Relaxed point defects in CdGa2SnAs4 (I-42m)

Each is one defect in a periodic cell, named by the atoms that it adds and removes. Nearby atoms may have rearranged, and its site needn't be the most stable one. Unless it was free, the lattice is the bulk crystal's, which may come from another functional.

Ge in place of one As atom (As63Cd16Ga32GeSn16, charge -1), relaxed in r2SCAN:
128
Lattice="11.7545 11.7545 0 -11.7545 11.7545 0 0 11.7545 11.7819" pbc="T T T"
Sn -2.926 2.928 0.003
Sn 2.935 8.796 0.005
Cd 5.88 11.747 0.002
Cd -11.741 11.767 0.01
Sn -8.869 14.632 0.043
Sn -2.945 14.676 0.004
Sn 2.938 14.682 0.002
Cd -5.888 17.612 0
Cd -0.001 17.626 0.001
Sn -2.946 20.551 0.016
Sn 2.938 20.574 0.007
As -1.485 4.407 1.597
As 1.462 7.338 1.589
As -4.416 7.35 1.587
As -7.361 10.283 1.603
As -1.484 10.281 1.584
As 4.396 10.281 1.584
Ge -10.338 13.175 1.586
As -4.427 13.228 1.59
As 1.46 13.228 1.587
As 7.345 13.227 1.586
As -7.362 16.156 1.569
As -1.485 16.162 1.584
As 4.394 16.162 1.587
As -4.428 19.094 1.588
As 1.457 19.112 1.586
As -1.485 22.036 1.573
Ga -2.938 5.889 2.935
Ga -5.878 8.828 2.935
Ga 0.002 8.82 2.943
Ga -8.848 11.804 2.911
Ga -2.945 11.767 2.942
Ga 2.939 11.764 2.946
Ga -11.721 14.67 2.901
Ga -5.893 14.715 2.949
Ga -0.001 14.707 2.948
Ga 5.884 14.703 2.944
Ga -8.805 17.625 2.949
Ga -2.943 17.646 2.95
Ga 2.934 17.652 2.943
Ga 5.878 8.824 2.952
Ga 0.003 20.6 2.951
Ga -2.925 23.524 2.951
As -1.455 7.34 4.309
As -4.401 10.286 4.305
As 1.476 10.287 4.305
As -7.326 13.211 4.306
As -1.458 13.221 4.308
As 4.422 13.222 4.308
As -10.289 16.164 4.295
As -4.401 16.167 4.307
As 1.476 16.17 4.306
As 7.358 16.167 4.304
As -7.335 19.1 4.311
As -1.457 19.104 4.302
As 4.421 19.102 4.307
As -4.399 22.045 4.301
As 1.488 22.039 4.309
As -1.46 24.987 4.309
Sn 0.002 11.743 5.897
Sn -5.876 11.751 5.89
Cd -8.816 14.685 5.869
Cd -2.942 14.687 5.894
Cd 2.936 14.683 5.897
Sn -11.736 17.617 5.888
Sn -5.876 17.621 5.895
Sn -0.005 17.625 5.892
Sn 5.874 17.614 5.891
Cd -8.814 20.559 5.897
Cd -2.94 20.562 5.892
Cd 2.928 20.56 5.893
Cd 8.818 20.561 5.891
Sn -5.874 23.494 5.895
Sn -0.006 23.492 5.877
Cd -2.938 26.429 5.894
As -1.479 10.29 7.482
As -4.424 13.225 7.479
As 1.454 13.224 7.482
As -7.359 16.166 7.476
As -1.479 16.17 7.478
As 4.4 16.167 7.482
As -10.299 19.101 7.481
As -4.421 19.103 7.479
As 1.453 19.099 7.477
As 7.332 19.098 7.476
As -7.357 22.049 7.481
As -1.478 22.045 7.478
As 4.402 22.045 7.474
As -4.42 24.976 7.477
As 1.457 24.975 7.465
As -1.474 27.924 7.472
Ga 0.006 8.829 8.838
Ga -2.942 11.774 8.837
Ga -5.879 14.711 8.836
Ga 0.001 14.717 8.847
Ga 5.872 14.693 8.84
Ga -8.812 17.648 8.839
Ga -2.94 17.645 8.839
Ga 2.927 17.638 8.84
Ga 8.821 17.642 8.838
Ga -5.881 20.586 8.837
Ga -0.006 20.582 8.835
Ga 5.874 20.585 8.837
Ga -2.94 23.517 8.837
Ga 2.937 23.521 8.831
Ga 0.001 26.456 8.828
Ga 2.945 11.776 8.853
As -1.466 13.223 10.185
As -4.395 16.16 10.201
As 1.5 16.154 10.198
As -7.342 19.111 10.2
As -1.46 19.103 10.199
As 4.413 19.104 10.19
As -10.282 22.039 10.195
As -4.402 22.043 10.203
As 1.483 22.035 10.198
As 7.361 22.035 10.2
As -7.347 25.007 10.2
As -1.463 24.983 10.194
As 4.414 24.983 10.194
As -4.395 27.913 10.194
As 1.481 27.914 10.196
As -1.465 30.864 10.197
Cd 0.001 17.598 11.778
Sn -2.942 20.557 11.78
Cd -5.906 23.503 11.78
Cd -0.003 23.497 11.78
Cd 5.876 29.38 11.781

Ge in place of one As atom (As63Cd16Ga32GeSn16, atomic moments summing to 0.6 μB), relaxed in r2SCAN:
128
Lattice="11.7545 11.7545 0 -11.7545 11.7545 0 0 11.7545 11.7819" pbc="T T T"
Sn -2.936 8.801 0.001
Sn 2.935 8.797 0.006
Cd 0.001 11.744 0.003
Cd 5.873 11.749 0.009
Sn -2.937 14.678 0.004
Sn 2.94 14.684 0.007
Sn 8.805 14.699 0.017
Cd -5.884 17.612 0.012
Cd 0.007 17.624 0.007
Cd 5.877 17.626 0.004
Sn -2.926 20.567 0.006
Sn 2.954 20.556 0.01
As -1.5 4.426 1.597
As 1.46 7.338 1.589
As -4.413 7.35 1.589
As -7.334 10.266 1.593
As -1.477 10.279 1.586
As 4.393 10.28 1.586
Ge -10.288 13.235 1.636
As -4.416 13.223 1.587
As 1.463 13.229 1.589
As 7.334 13.231 1.594
As -7.379 16.133 1.567
As -1.478 16.161 1.584
As 4.398 16.166 1.589
As -4.409 19.11 1.591
As 1.464 19.111 1.59
As -1.471 22.054 1.617
Ga 0.005 8.821 2.948
Ga 5.869 8.82 2.949
Ga -2.935 11.765 2.944
Ga 2.939 11.766 2.946
Ga -5.898 14.689 2.938
Ga 0.005 14.708 2.949
Ga 11.72 14.681 2.919
Ga -8.823 17.613 2.941
Ga -2.943 17.634 2.946
Ga 2.94 17.65 2.947
Ga 2.911 23.47 2.917
Ga -2.945 5.902 2.952
Ga -5.86 8.819 2.95
Ga 8.806 11.777 2.97
Ga 5.878 14.71 2.953
Ga 0.008 20.576 2.968
As -1.454 7.348 4.317
As -4.39 10.289 4.312
As 1.479 10.288 4.304
As -7.351 13.195 4.297
As -1.452 13.222 4.306
As 4.421 13.223 4.31
As -10.298 16.149 4.299
As -4.414 16.155 4.295
As 1.481 16.171 4.306
As 7.357 16.172 4.31
As -7.342 19.082 4.302
As -1.465 19.092 4.309
As 4.427 19.104 4.311
As -4.408 22.035 4.307
As 1.481 22.016 4.335
As -1.479 24.984 4.333
Sn 0.01 11.749 5.893
Cd -2.94 14.685 5.882
Cd 2.944 14.691 5.895
Sn -5.879 17.612 5.89
Sn 0.002 17.624 5.893
Sn 5.882 17.625 5.896
Cd -8.812 20.555 5.885
Cd -2.938 20.561 5.895
Cd 2.951 20.551 5.913
Cd 8.827 20.565 5.904
Sn -5.873 23.499 5.895
Sn -0.003 23.495 5.891
Sn 5.88 23.492 5.897
Cd 2.934 26.429 5.877
Cd -2.946 26.451 5.912
Sn 0.007 29.373 5.897
As -1.464 10.299 7.486
As -4.411 13.229 7.48
As 1.464 13.227 7.479
As -7.36 16.159 7.472
As -1.481 16.169 7.468
As 4.41 16.173 7.48
As -10.29 19.105 7.481
As -4.42 19.095 7.473
As 1.459 19.1 7.48
As 7.342 19.107 7.484
As -7.351 22.039 7.47
As -1.476 22.042 7.481
As 4.41 22.045 7.491
As -4.414 24.975 7.48
As 1.459 24.974 7.476
As -1.473 27.93 7.489
Ga 0.01 8.835 8.842
Ga -2.925 11.767 8.847
Ga 2.963 11.775 8.833
Ga -5.881 14.703 8.836
Ga 0.012 14.729 8.828
Ga 5.888 14.708 8.831
Ga -8.813 17.641 8.837
Ga -2.937 17.642 8.836
Ga 2.95 17.653 8.833
Ga 8.821 17.65 8.847
Ga -5.876 20.58 8.833
Ga -0.003 20.578 8.838
Ga 5.885 20.583 8.848
Ga -2.935 23.517 8.84
Ga 2.938 23.52 8.843
Ga 0.002 26.457 8.837
As -1.451 13.263 10.208
As -4.402 16.164 10.195
As 1.497 16.177 10.178
As -7.336 19.103 10.192
As -1.46 19.098 10.198
As 4.424 19.107 10.203
As -4.397 22.035 10.199
As 1.481 22.033 10.201
As 7.367 22.047 10.21
As -10.25 22.051 10.207
As -7.322 24.996 10.18
As -1.46 24.981 10.197
As 4.414 24.983 10.2
As -4.391 27.919 10.203
As 1.483 27.915 10.2
As -1.451 30.869 10.203
Sn 2.891 14.635 11.753
Cd 0.003 17.602 11.78
Cd -5.885 23.502 11.778
Cd 11.744 23.488 11.771

Nb in place of one Sn atom (As24Cd6Ga12NbSn5, charge +1), loosely relaxed in r2SCAN+rVV10:
48
Lattice="2.9262 -8.7786 -5.8661 2.9262 8.7786 -5.8661 8.7786 -2.9262 5.8661" pbc="T T T"
Ga 5.838 -2.974 -8.808
As 4.491 1.39 -7.45
As 4.38 -4.407 -7.437
As 7.246 -1.414 -7.441
Sn 5.854 -5.856 -5.869
Cd 2.979 -2.863 -5.874
Cd 14.621 -2.925 -5.859
Nb 5.868 -0.002 -5.874
Cd 2.961 2.856 -5.869
Cd 8.724 2.862 -5.852
Sn 5.839 5.855 -5.871
Cd 8.762 -2.874 -5.849
As 4.399 -7.318 -4.287
As 7.325 -4.395 -4.297
As 13.17 -4.407 -4.281
As 10.284 -1.436 -4.299
As 4.486 -1.348 -4.299
As 7.226 1.354 -4.267
As 4.388 4.371 -4.302
Ga 2.956 -5.812 -2.97
Ga 5.876 -8.775 -2.946
Ga 8.78 -5.852 -2.932
Ga 5.877 -2.953 -2.929
Ga 11.691 -2.937 -2.946
Ga 2.877 0.022 -2.924
Ga 8.822 -0.028 -2.898
Ga 5.832 2.945 -2.901
Ga 11.704 2.919 -2.937
Ga 8.768 5.845 -2.929
As 10.244 -10.248 -1.589
As 7.32 -7.313 -1.573
As 4.39 -4.376 -1.57
As 10.229 -4.38 -1.575
As 1.457 -1.466 -1.584
As 7.309 -1.471 -1.574
As 10.263 1.447 -1.56
As 4.372 1.454 -1.58
As 7.298 4.398 -1.563
Sn 8.818 -8.753 -0.023
Sn 8.733 -2.964 0
Cd 5.842 -0.004 0.001
Sn 8.774 2.917 0.009
As 10.271 -7.274 1.567
As 7.268 -4.431 1.59
As 4.379 -1.48 1.582
As 10.204 -1.482 1.557
As 7.305 1.459 1.58
Ga 8.772 -0.004 2.922

Nb in place of one Sn atom (As24Cd6Ga12NbSn5, charge -1, atomic moments summing to 1.6 μB), loosely relaxed in r2SCAN+rVV10:
48
Lattice="2.9262 -8.7786 -5.8661 2.9262 8.7786 -5.8661 8.7786 -2.9262 5.8661" pbc="T T T"
Ga 5.888 -2.939 -8.817
As 4.392 -4.384 -7.451
As 7.264 -1.412 -7.468
As 4.448 1.416 -7.468
Sn 5.847 -5.844 -5.869
Cd 8.715 -2.859 -5.878
Cd 2.993 -2.846 -5.861
Nb 5.859 -0.001 -5.874
Cd 2.974 2.834 -5.875
Sn 5.845 5.824 -5.871
Cd 14.612 -2.93 -5.838
Cd 8.724 2.841 -5.821
As 4.4 -7.307 -4.289
As 7.305 -4.382 -4.282
As 13.146 -4.414 -4.275
As 4.457 -1.395 -4.259
As 10.238 -1.433 -4.312
As 4.397 4.349 -4.294
As 7.251 1.388 -4.237
Ga 5.862 -8.806 -2.952
Ga 2.903 -5.84 -2.957
Ga 11.7 -2.884 -2.956
Ga 8.783 -5.844 -2.943
Ga 5.826 -2.937 -2.916
Ga 2.92 -0.03 -2.915
Ga 8.795 0.017 -2.914
Ga 5.878 2.933 -2.913
Ga 11.709 2.912 -2.931
Ga 8.768 5.843 -2.931
As 10.241 -10.238 -1.581
As 7.314 -7.311 -1.595
As 4.388 -4.419 -1.562
As 10.246 -4.374 -1.591
As 1.45 -1.476 -1.556
As 7.338 -1.49 -1.58
As 4.371 1.476 -1.573
As 10.278 1.437 -1.546
As 7.293 4.416 -1.545
Sn 8.786 -8.753 -0.019
Sn 8.762 -2.96 0.01
Cd 5.858 -0.011 -0.032
Sn 8.782 2.923 -0.012
As 10.262 -7.274 1.543
As 7.286 -4.425 1.591
As 4.395 -1.481 1.557
As 10.229 -1.495 1.59
As 7.311 1.456 1.566
Ga 8.784 0.001 2.923

Nb in place of one Sn atom (As24Cd6Ga12NbSn5, charge -3, atomic moments summing to 1.6 μB), loosely relaxed in r2SCAN+rVV10:
48
Lattice="2.9262 -8.7786 -5.8661 2.9262 8.7786 -5.8661 8.7786 -2.9262 5.8661" pbc="T T T"
Ga 8.751 -0.06 -8.861
Ga 5.887 -2.955 -8.841
Ga 5.786 2.888 -8.825
As 4.4 -4.385 -7.451
As 7.23 -1.403 -7.474
As 4.452 1.36 -7.435
Sn 5.851 -5.839 -5.87
Cd 2.969 -2.867 -5.866
Cd 8.702 -2.793 -5.859
Cd 3.033 2.835 -5.855
Sn 5.84 5.801 -5.899
Nb 5.915 0.025 -5.85
Cd 8.708 2.824 -5.836
As 4.388 -7.307 -4.299
As 7.309 -4.359 -4.289
As 13.163 -4.399 -4.262
As 4.456 -1.401 -4.3
As 10.23 -1.389 -4.269
As 4.453 4.345 -4.265
As 7.288 1.422 -4.186
Ga 8.757 -5.849 -2.954
Ga 11.685 -2.894 -2.964
Ga 8.742 5.83 -2.954
Ga 5.8 -2.931 -2.928
Ga 2.937 -0.044 -2.93
Ga 8.806 0.051 -2.868
Ga 5.918 2.947 -2.881
Ga 11.691 2.886 -2.949
As 10.236 -10.243 -1.597
As 7.286 -7.324 -1.623
As 4.381 -4.443 -1.583
As 10.231 -4.379 -1.587
As 1.45 -1.485 -1.573
As 7.333 -1.491 -1.576
As 4.376 1.489 -1.576
As 10.32 1.455 -1.486
As 7.298 4.467 -1.494
Sn 8.756 -8.77 -0.043
Sn 8.758 -2.958 0.016
Cd 5.866 0.005 -0.033
Sn 8.798 2.95 -0.007
Cd 11.683 5.837 0.002
As 10.248 -7.302 1.538
As 4.392 -1.485 1.527
As 7.274 -4.435 1.591
As 10.252 -1.486 1.584
As 7.325 1.476 1.577
Ga 8.788 -0.01 2.914

Nb in place of one Sn atom (As24Cd6Ga12NbSn5, atomic moments summing to 0.9 μB), loosely relaxed in r2SCAN+rVV10:
48
Lattice="2.9262 -8.7786 -5.8661 2.9262 8.7786 -5.8661 8.7786 -2.9262 5.8661" pbc="T T T"
Ga 5.852 -2.966 -8.816
As 7.239 -1.408 -7.474
As 4.474 1.38 -7.482
As 4.381 -4.399 -7.44
Sn 5.847 -5.851 -5.863
Cd 8.722 -2.856 -5.861
Cd 3.008 -2.832 -5.863
Nb 5.856 -0.008 -5.874
Cd 2.977 2.816 -5.865
Sn 5.835 5.832 -5.868
Cd 14.613 -2.931 -5.845
Cd 8.691 2.815 -5.826
As 4.396 -7.316 -4.285
As 7.312 -4.389 -4.285
As 13.149 -4.415 -4.278
As 10.26 -1.435 -4.31
As 4.385 4.351 -4.298
As 4.487 -1.366 -4.238
As 7.217 1.334 -4.218
Ga 2.926 -5.828 -2.959
Ga 11.684 -2.916 -2.955
Ga 5.868 -8.796 -2.949
Ga 8.776 -5.851 -2.931
Ga 5.848 -2.957 -2.905
Ga 2.897 -0.016 -2.907
Ga 8.81 -0.022 -2.892
Ga 5.848 2.932 -2.901
Ga 11.704 2.903 -2.931
Ga 8.761 5.834 -2.928
As 10.239 -10.251 -1.587
As 7.31 -7.317 -1.579
As 4.384 -4.412 -1.553
As 10.236 -4.38 -1.58
As 1.442 -1.479 -1.562
As 7.325 -1.493 -1.563
As 4.364 1.462 -1.567
As 10.274 1.426 -1.541
As 7.285 4.404 -1.545
Sn 8.807 -8.753 -0.022
Sn 8.739 -2.981 0.014
Cd 5.846 -0.013 -0.015
Sn 8.773 2.91 0.004
As 10.278 -7.267 1.55
As 7.26 -4.454 1.592
As 4.383 -1.487 1.568
As 10.211 -1.506 1.58
As 7.301 1.451 1.579
Ga 8.776 -0.008 2.924

Al in place of one Cd atom (AlAs24Cd5Ga12Sn6, charge +1), relaxed in r2SCAN+rVV10:
48
Lattice="2.9262 -8.7786 -5.8661 2.9262 8.7786 -5.8661 8.7786 -2.9262 5.8661" pbc="T T T"
Ga 5.882 -2.891 -8.819
Ga 8.77 -0.029 -8.815
Ga 5.815 2.911 -8.825
As 4.391 -4.353 -7.471
As 7.308 -1.453 -7.423
As 4.383 1.462 -7.443
Sn 5.839 -5.848 -5.917
Cd 8.748 -2.961 -5.853
Sn 5.827 0.001 -5.85
Cd 2.928 2.934 -5.863
Sn 11.685 -0.005 -5.845
Sn 5.862 5.849 -5.84
As 4.331 -7.374 -4.376
As 13.226 -4.32 -4.369
As 7.27 -4.426 -4.276
As 4.357 -1.466 -4.267
As 10.214 -1.472 -4.292
As 7.309 1.461 -4.288
As 4.392 4.391 -4.28
Ga 11.713 -2.895 -2.958
Ga 8.783 -5.854 -2.946
Ga 5.84 -2.923 -2.934
Ga 2.916 0.024 -2.916
Ga 8.765 -0.001 -2.934
Ga 5.863 2.928 -2.938
Ga 11.683 2.951 -2.917
Ga 8.81 5.824 -2.913
As 7.324 -7.334 -1.606
As 4.36 -4.392 -1.603
As 10.255 -4.385 -1.611
As 7.309 -1.468 -1.58
As 4.401 1.467 -1.576
As 10.242 1.458 -1.583
As 7.315 4.386 -1.57
As 10.313 -10.289 -1.489
As 1.413 -1.398 -1.486
Cd 5.843 -5.864 -0.024
Cd 11.692 -5.849 -0.008
Sn 8.792 -2.926 -0.027
Al 0.003 0.002 0.001
Cd 5.873 0.014 0.009
Sn 8.791 2.924 -0.021
As 10.22 -7.295 1.588
As 7.321 -4.391 1.557
As 4.422 -1.471 1.599
As 10.242 -1.471 1.574
As 7.348 1.467 1.598
Ga 8.816 -0.011 2.939

Al in place of one Cd atom (AlAs24Cd5Ga12Sn6, charge +1), relaxed in HSE06:
48
Lattice="2.9262 -8.7786 -5.8661 2.9262 8.7786 -5.8661 8.7786 -2.9262 5.8661" pbc="T T T"
Ga 5.894 -2.891 -8.818
Ga 8.763 -0.035 -8.826
Ga 5.814 2.915 -8.815
As 4.401 -4.36 -7.474
As 7.3 -1.439 -7.414
As 4.39 1.45 -7.439
Sn 5.832 -5.85 -5.913
Cd 8.745 -2.961 -5.86
Cd 2.928 2.933 -5.87
Sn 5.825 0.003 -5.846
Sn 11.69 -0.002 -5.829
Sn 5.858 5.858 -5.827
As 4.322 -7.368 -4.379
As 13.233 -4.326 -4.372
As 7.273 -4.433 -4.277
As 4.352 -1.461 -4.268
As 10.208 -1.472 -4.296
As 7.312 1.457 -4.298
As 4.393 4.385 -4.284
Ga 11.716 -2.893 -2.966
Ga 8.785 -5.857 -2.935
Ga 5.837 -2.923 -2.94
Ga 2.917 0.03 -2.907
Ga 8.763 0 -2.935
Ga 5.867 2.923 -2.943
Ga 11.67 2.95 -2.921
Ga 8.813 5.819 -2.906
As 7.326 -7.357 -1.605
As 4.35 -4.374 -1.593
As 10.251 -4.37 -1.608
As 7.317 -1.481 -1.583
As 4.398 1.48 -1.57
As 10.231 1.464 -1.578
As 7.318 4.374 -1.566
As 10.3 -10.274 -1.482
As 1.415 -1.415 -1.487
Cd 5.844 -5.865 -0.031
Cd 11.693 -5.849 -0.013
Sn 8.79 -2.922 -0.021
Cd 5.877 0.012 0.002
Sn 8.797 2.929 -0.022
As 7.317 -4.387 1.548
As 10.225 -7.29 1.592
As 4.434 -1.474 1.599
As 10.247 -1.472 1.571
As 7.349 1.474 1.594
Ga 8.817 -0.011 2.937
Al 8.782 -2.926 5.857

Al in place of one Cd atom (AlAs24Cd5Ga12Sn6, atomic moments summing to 0.6 μB), relaxed in HSE06:
48
Lattice="2.9262 -8.7786 -5.8661 2.9262 8.7786 -5.8661 8.7786 -2.9262 5.8661" pbc="T T T"
Ga 5.875 -2.899 -8.819
Ga 8.748 -0.047 -8.833
Ga 5.803 2.897 -8.829
As 4.392 -4.364 -7.466
As 7.298 -1.45 -7.413
As 4.383 1.449 -7.432
Sn 5.82 -5.857 -5.912
Cd 8.745 -2.962 -5.854
Cd 2.926 2.937 -5.864
Sn 5.825 -0.003 -5.847
Sn 11.683 -0.01 -5.841
Sn 5.857 5.855 -5.837
As 4.315 -7.383 -4.374
As 13.231 -4.319 -4.368
As 7.267 -4.431 -4.281
As 4.356 -1.461 -4.259
As 10.214 -1.47 -4.284
As 7.312 1.459 -4.293
As 4.396 4.394 -4.275
Ga 11.706 -2.908 -2.96
Ga 8.767 -5.866 -2.94
Ga 5.827 -2.938 -2.94
Ga 2.904 0.019 -2.909
Ga 8.755 -0.007 -2.934
Ga 5.86 2.918 -2.941
Ga 11.669 2.942 -2.924
Ga 8.802 5.819 -2.915
As 7.313 -7.354 -1.601
As 4.347 -4.391 -1.592
As 10.243 -4.382 -1.6
As 7.307 -1.481 -1.575
As 4.391 1.476 -1.567
As 10.229 1.466 -1.574
As 7.318 4.381 -1.565
As 10.307 -10.288 -1.477
As 1.404 -1.404 -1.478
Cd 5.843 -5.865 -0.027
Cd 11.69 -5.853 -0.004
Sn 8.787 -2.927 -0.021
Cd 5.871 0.015 0.009
Sn 8.79 2.933 -0.018
Al 11.695 5.845 -0.006
As 10.219 -7.299 1.591
As 7.32 -4.385 1.561
As 4.425 -1.469 1.6
As 10.242 -1.47 1.576
As 7.347 1.477 1.603
Ga 8.802 -0.019 2.939

S in place of one As atom (As23Cd6Ga12SSn6, charge -1), relaxed in r2SCAN+rVV10:
48
Lattice="2.9262 -8.7786 -5.8661 2.9262 8.7786 -5.8661 8.7786 -2.9262 5.8661" pbc="T T T"
Ga 5.86 -2.817 -8.927
Ga 8.789 -0.1 -8.55
Ga 5.782 2.86 -8.547
As 4.464 -4.292 -7.622
As 7.32 -1.606 -7.338
As 4.269 1.396 -7.318
Sn 5.452 -6.212 -6.11
Sn 5.859 -0.054 -5.863
Cd 3.193 -8.518 -5.822
Cd 8.692 -3.167 -5.758
Sn 11.725 -0.039 -5.808
As 7.06 -4.692 -4.43
As 13.241 -4.233 -4.423
As 4.372 -1.537 -4.344
As 10.204 -1.536 -4.3
As 7.364 1.433 -4.342
As 4.445 4.451 -4.326
S 4.269 -7.491 -3.661
Ga 8.708 -5.887 -3.057
Ga 5.872 -3.035 -3.055
Ga 11.701 -2.974 -2.958
Ga 3.034 0.032 -2.991
Ga 8.789 -0.023 -2.955
Ga 5.956 2.975 -3.02
As 7.296 -1.525 -1.651
As 4.463 1.57 -1.718
As 10.345 -10.146 -1.556
As 10.196 -4.457 -1.649
As 1.55 -1.377 -1.566
As 10.272 1.485 -1.616
As 7.366 4.46 -1.626
As 7.384 -7.336 -1.532
As 4.421 -4.377 -1.543
Cd 11.709 -5.945 -0.1
Sn 8.804 -2.93 -0.058
Cd 5.826 0.036 -0.143
Sn 8.831 2.997 -0.06
Cd 5.914 -5.843 0.006
Sn 2.988 -2.867 -0.001
Cd 11.654 0.055 0.073
As 7.314 1.498 1.447
As 10.315 -7.379 1.63
As 7.364 -4.358 1.588
As 10.209 -1.471 1.585
As 4.412 -1.362 1.594
Ga 8.863 -5.814 2.944
Ga 5.931 -2.827 2.938
Ga 8.782 0.127 2.865

S in place of one As atom (As23Cd6Ga12SSn6, atomic moments summing to 0.6 μB), loosely relaxed in r2SCAN+rVV10:
48
Lattice="2.9262 -8.7786 -5.8661 2.9262 8.7786 -5.8661 8.7786 -2.9262 5.8661" pbc="T T T"
Ga 5.857 -2.93 -8.845
Ga 8.774 -0.074 -8.764
Ga 5.815 2.894 -8.771
As 4.399 -4.372 -7.483
As 7.294 -1.498 -7.426
As 4.378 1.421 -7.436
Sn 5.832 -5.882 -5.924
Cd 8.774 -2.975 -5.869
Sn 5.855 -0.016 -5.861
Sn 11.688 -0.024 -5.883
Cd 2.97 -8.749 -5.839
As 7.29 -4.437 -4.294
As 13.182 -4.358 -4.296
As 4.388 -1.484 -4.294
As 10.231 -1.478 -4.292
As 7.337 1.443 -4.302
As 4.407 4.384 -4.302
S 4.429 -7.312 -4.174
Ga 8.784 -5.875 -2.96
Ga 5.861 -2.94 -2.956
Ga 2.945 0.001 -2.957
Ga 5.882 2.925 -2.97
Ga 11.688 -2.946 -2.949
Ga 8.786 -0.007 -2.941
As 10.28 -10.223 -1.572
As 7.316 -7.331 -1.602
As 4.407 -4.41 -1.598
As 10.233 -4.406 -1.588
As 7.32 -1.473 -1.589
As 1.494 -1.444 -1.568
As 4.418 1.472 -1.614
As 10.257 1.471 -1.594
As 7.335 4.39 -1.596
Cd 5.87 -5.865 -0.005
Cd 11.707 -5.87 -0.02
Sn 2.942 -2.946 -0.021
Sn 8.784 -2.931 -0.023
Cd 5.867 0.014 -0.023
Cd 11.706 0.001 -0.013
Sn 8.805 2.941 -0.026
As 10.248 -7.344 1.564
As 7.331 -4.385 1.571
As 4.4 -1.46 1.559
As 10.248 -1.474 1.563
As 7.342 1.471 1.556
Ga 8.801 -5.845 2.924
Ga 5.876 -2.919 2.931
Ga 8.798 0.006 2.902

S in place of one As atom (As63Cd16Ga32SSn16, charge +1), relaxed in r2SCAN+rVV10:
128
Lattice="11.7048 11.7048 0 -11.7048 11.7048 0 0 11.7048 11.7321" pbc="T T T"
Cd -0.006 5.863 0.001
Sn -2.926 8.762 0.002
Cd -11.686 11.712 0.029
Cd -0.001 11.693 -0.001
Sn 2.925 14.614 0
Cd -5.856 17.544 0.007
As -1.473 4.381 1.558
As -4.401 7.312 1.578
As 1.449 7.326 1.578
As -7.331 10.242 1.554
As -1.476 10.24 1.578
As 4.374 10.24 1.578
S -10.184 13.246 1.599
As -4.392 13.168 1.578
As 1.452 13.167 1.58
As 7.297 13.167 1.582
As -7.344 16.082 1.6
As -1.474 16.09 1.579
As 4.376 16.09 1.576
As -4.392 19.029 1.578
As 1.454 19.014 1.581
As -1.463 21.956 1.585
Ga -2.927 5.86 2.939
Ga 2.912 5.884 2.932
Ga -5.853 8.788 2.938
Ga -0.002 8.795 2.934
Ga 5.851 8.791 2.927
Ga -2.924 11.715 2.933
Ga 2.922 11.715 2.93
Ga 8.762 11.707 2.925
Ga -5.839 14.63 2.932
Ga 0.001 14.638 2.932
Ga 5.846 14.641 2.933
Ga -2.927 17.565 2.927
Ga 2.927 17.562 2.932
Ga -0.007 20.475 2.926
Ga 11.674 14.661 2.956
Ga 2.949 23.382 2.957
As -1.452 7.313 4.285
As -4.383 10.245 4.281
As 1.472 10.243 4.282
As -7.319 13.177 4.281
As -1.452 13.165 4.285
As 4.399 13.162 4.284
As -10.222 16.086 4.277
As -4.383 16.094 4.28
As 1.472 16.091 4.281
As 7.321 16.092 4.282
As -7.303 19.017 4.284
As -1.454 19.011 4.29
As 4.4 19.015 4.284
As -4.384 21.944 4.286
As 1.453 21.954 4.271
As -1.442 24.849 4.273
Cd 2.92 8.765 5.861
Sn -0.002 11.689 5.863
Cd -2.93 14.614 5.86
Cd 2.926 14.618 5.859
Cd 8.781 14.622 5.855
Sn -5.856 17.538 5.864
Sn 0.002 17.535 5.865
Sn 5.853 17.543 5.867
Cd -2.93 20.467 5.864
Cd 2.931 20.474 5.857
Cd 8.774 20.471 5.865
Sn -5.857 23.395 5.865
Sn 0.002 23.395 5.882
Sn 5.847 23.386 5.867
Cd 2.92 26.322 5.881
Sn -0.013 29.243 5.868
As -1.474 10.241 7.444
As -4.398 13.162 7.444
As 1.451 13.165 7.438
As -7.325 16.093 7.446
As -1.478 16.091 7.443
As 4.376 16.093 7.444
As -10.256 19.018 7.442
As -4.404 19.013 7.441
As 1.451 19.018 7.441
As 7.303 19.018 7.444
As -7.326 21.941 7.443
As -1.477 21.942 7.445
As 4.374 21.944 7.449
As -4.403 24.871 7.443
As -1.479 27.794 7.449
As 1.449 24.871 7.452
Ga -0.006 8.795 8.802
Ga -2.917 11.709 8.806
Ga 2.916 11.703 8.782
Ga -5.855 14.636 8.795
Ga -0.009 14.632 8.783
Ga 5.854 14.655 8.797
Ga -8.783 17.563 8.795
Ga -2.927 17.565 8.796
Ga 2.935 17.572 8.797
Ga 8.774 17.569 8.798
Ga -5.853 20.49 8.794
Ga 0 20.494 8.798
Ga 5.852 20.49 8.798
Ga -2.926 23.421 8.798
Ga 2.928 23.419 8.802
Ga -0.004 26.349 8.803
As -4.381 16.091 10.147
As -7.305 19.014 10.141
As -1.459 19.022 10.144
As -4.373 21.936 10.145
As -7.307 24.843 10.146
As -1.454 24.871 10.148
As 4.398 24.873 10.149
As -1.451 30.723 10.147
As -1.44 13.174 10.17
As 1.45 16.091 10.154
As 4.399 19.019 10.156
As 1.472 21.944 10.15
As 7.326 21.945 10.151
As -10.225 21.956 10.17
As -4.38 27.8 10.16
As 1.474 27.796 10.153
Sn 2.962 14.649 11.695
Sn 2.926 20.473 11.729
Cd -5.826 23.393 11.731
Cd 5.845 23.394 11.729
Sn -2.921 26.323 11.73
Sn 8.761 26.316 11.728
Cd -0.002 29.245 11.731
Cd 5.849 29.246 11.73
Sn -2.917 32.181 11.721
Sn 2.924 32.155 11.725
